Relaxed surfaces of YZr2Sc2N5 (C2/m)

Miller indices refer to the conventional cell with roughly a = 10.8 Å, b = 3.3 Å, c = 8.0 Å, beta = 119.5°. A slab's termination, or an adsorbate's site, needn't be the most stable one. Unless it was free, the lattice is the bulk crystal's, which may come from another functional.

A (31-2) slab (25 N, 10 Sc, 5 Y and 10 Zr atoms), relaxed in r2SCAN:
50
Lattice="7.2771 0 0 0.0027 7.2962 0 0 0 24.6631" pbc="T T F"
Y 6.558 2.187 7.646
N 5.825 4.47 7.672
N 4.295 1.403 7.775
N 1.512 2.964 7.772
N 2.904 5.831 7.797
Zr 5.05 6.525 7.838
N 0.027 7.22 7.773
Sc 2.204 0.732 7.867
Sc 3.575 3.63 7.866
Zr 0.786 5.133 7.871
N 5.073 6.604 9.918
N 2.175 0.721 10.018
N 6.567 2.117 9.991
N 3.572 3.614 10.01
N 0.786 5.119 9.969
Zr 0.039 0.034 10.073
Zr 4.328 1.462 10.057
Sc 1.458 2.894 10.065
Y 5.822 4.331 10.064
Sc 2.894 5.81 10.097
Sc 2.162 0.702 12.325
N 4.337 1.485 12.271
Zr 6.596 2.175 12.335
N 1.451 2.895 12.332
Zr 3.582 3.615 12.328
Sc 0.74 5.088 12.338
N 2.835 5.799 12.334
Y 5.091 6.543 12.332
N 0.069 7.287 12.329
N 5.842 4.305 12.392
Y 4.357 1.459 14.599
Sc 1.444 2.897 14.598
Zr 5.85 4.328 14.606
N 0.727 5.069 14.645
Zr 2.863 5.757 14.59
Sc 0.01 7.276 14.566
N 2.116 0.671 14.694
N 6.607 2.177 14.653
N 3.612 3.673 14.672
N 5.109 6.482 14.746
Zr 2.115 0.657 16.792
Sc 6.603 2.16 16.797
Sc 0.697 5.059 16.796
Zr 5.131 6.562 16.825
N 1.389 2.826 16.891
N 5.884 4.387 16.888
N 2.878 5.867 16.89
N 7.277 7.255 16.866
N 4.354 1.32 16.991
Y 3.621 3.603 17.017

A (101) slab (25 N, 10 Sc, 5 Y and 10 Zr atoms), relaxed in r2SCAN:
50
Lattice="3.2569 0 0 0 16.3327 0 0 0 24.6467" pbc="T T F"
Y 1.628 1.636 7.677
N 0 3.391 7.725
N 0 13.054 7.709
N 0 16.191 7.728
N 0 6.519 7.783
Sc 1.628 8.153 7.831
N 0 9.781 7.81
Sc 1.628 11.36 7.828
Zr 1.628 14.633 7.841
Zr 1.628 4.946 7.889
N 1.628 8.135 9.938
N 1.628 1.619 9.984
Sc 0 3.212 10.037
N 1.628 4.883 9.971
Sc 0 6.541 10.044
Zr 0 9.761 10.036
N 1.628 11.317 10.006
N 1.628 14.751 9.972
Zr 0 0.014 10.09
Y 0 13.017 10.093
N 0 3.226 12.21
Sc 1.628 1.597 12.286
Zr 1.628 4.857 12.253
N 0 6.412 12.289
Y 1.628 8.136 12.323
N 0 16.302 12.323
N 0 9.86 12.357
Zr 1.628 11.416 12.394
N 0 13.046 12.436
Sc 1.628 14.675 12.361
Y 0 3.255 14.553
N 1.628 4.955 14.641
Zr 0 6.511 14.611
Sc 0 9.731 14.602
Sc 0 13.06 14.609
Zr 0 16.258 14.556
N 1.628 1.521 14.675
N 1.628 8.137 14.709
N 1.628 11.389 14.675
N 1.628 14.653 14.662
Zr 1.628 1.639 16.806
Sc 1.628 4.912 16.819
N 0 6.491 16.837
Sc 1.628 8.119 16.815
Zr 1.628 11.326 16.757
N 0 0.081 16.918
N 0 3.218 16.937
N 0 9.753 16.863
N 0 12.881 16.922
Y 1.628 14.636 16.97

A (201) slab (40 N, 16 Sc, 8 Y and 16 Zr atoms), relaxed in r2SCAN with the first 30 atoms held:
80
Lattice="6.5139 0 0 1.6285 11.6564 0 0 0 28.2025" pbc="T T F"
N 1.628 3.402 11.936
N 4.885 3.402 11.936
Zr 3.257 1.819 12.247
Zr 6.514 1.819 12.247
N 1.628 0.289 12.493
N 4.885 0.289 12.493
Y 1.628 10.249 12.835
Y 4.885 10.249 12.835
N 3.257 8.552 13.177
N 6.514 8.552 13.177
Zr 1.628 7.023 13.422
Zr 4.885 7.023 13.422
N 3.257 5.44 13.733
N 6.514 5.44 13.733
Sc 1.628 3.847 14.101
Sc 4.885 3.847 14.101
N 3.257 2.244 14.447
N 6.514 2.244 14.447
Sc 1.628 0.64 14.793
Sc 4.885 0.64 14.793
N 1.628 10.704 15.162
N 4.885 10.704 15.162
Zr 3.257 9.121 15.472
Zr 6.514 9.121 15.472
N 1.628 7.591 15.718
N 4.885 7.591 15.718
Y 3.257 5.894 16.06
Y 6.514 5.894 16.06
N 1.628 4.198 16.402
N 4.885 4.198 16.402
Sc 6.513 0.388 7.727
N 3.117 10.739 8.153
N 6.653 10.739 8.152
Sc 4.884 9.39 8.408
Sc 1.628 9.204 8.502
N 3.271 7.708 8.765
N 6.5 7.703 8.762
Zr 1.625 6.191 9.174
Zr 4.888 6.241 9.153
N 3.254 4.683 9.311
N 6.517 4.718 9.371
Y 1.633 2.981 9.533
Y 4.881 2.993 9.526
N 6.513 1.222 9.783
N 3.258 1.316 10.063
Zr 3.285 11.406 10.192
Zr 6.485 11.407 10.192
N 4.886 9.793 10.496
N 1.628 9.75 10.564
Sc 3.262 8.224 10.937
Sc 6.509 8.226 10.937
N 1.632 6.587 11.231
N 4.882 6.6 11.222
Sc 3.258 4.962 11.6
Sc 6.513 4.955 11.602
Zr 6.516 2.643 16.645
Zr 3.256 2.639 16.651
N 1.629 1.075 17.029
N 4.885 1.083 17.024
Sc 1.642 11.175 17.304
Sc 4.873 11.177 17.301
N 6.514 9.582 17.642
N 3.256 9.514 17.718
Sc 1.661 7.866 18.021
Sc 4.852 7.867 18.022
N 3.257 6.234 18.328
N 6.512 6.375 18.472
Zr 1.66 4.682 18.573
Zr 4.854 4.695 18.567
N 3.255 3.226 18.94
N 6.517 3.172 18.87
Y 1.626 1.509 19.339
Y 4.89 1.557 19.312
N 1.658 11.481 19.589
N 4.856 11.476 19.581
Zr 6.514 10.041 19.684
Zr 3.256 9.848 19.786
N 1.493 8.524 20.106
N 5.022 8.525 20.106
Sc 6.514 7.164 20.454
